Relaxed structures: P63/mmc Nb4AlC3(0001) on P6/mmm HfB2(0001)

1 cell of Nb4AlC3(0001) on 1 of HfB2(0001), with [2-1-10] along [11-20]; the film is strained by −0.1% and −0.1% in the plane and +0.2% along its normal. The learned potential PET-MAD placed the film on the substrate, for up to three pairs of terminations. DFT then relaxed up to 6 Å on each side of the interface, with the rest of the substrate held and the rest of the film rigid, and the same atoms of each slab alone.

The interface (1 Al, 8 B, 3 C, 4 Hf and 4 Nb atoms), relaxed in r2SCAN+rVV10:
20
Lattice="3.1328 0 0 -1.5664 2.7131 0 0 0 38.4" pbc="T T F"
Hf 3.131 0.001 7.371
B 1.564 0.903 9.086
B -0.002 1.807 9.086
Hf 3.131 0 10.793
B 1.566 0.904 12.527
B 0 1.809 12.527
Hf 0 0 14.264
B 1.566 0.905 15.995
B 0 1.809 15.988
Hf 0.001 0.001 17.733
B 1.568 0.904 19.442
B 0 1.81 19.434
Nb 3.13 0.003 21.157
C 1.563 0.908 22.436
Nb 0.004 1.809 23.69
C 3.131 0.003 25.015
Nb 1.552 0.915 26.345
C -0.014 1.818 27.645
Nb 3.118 0.011 28.822
Al 1.559 0.911 31.03

The strained slab of P63/mmc Nb4AlC3(0001) alone (1 Al, 3 C and 4 Nb atoms), relaxed in r2SCAN+rVV10:
8
Lattice="3.1328 0 0 -1.5664 2.7131 0 0 0 23.04" pbc="T T F"
Nb -0.001 0.007 6.627
C 1.568 0.91 7.754
Nb 0.007 1.811 9.075
C 0.004 0.004 10.421
Nb 1.569 0.909 11.743
C 0.003 1.813 13.044
Nb 0.003 0.005 14.22
Al 1.576 0.906 16.429
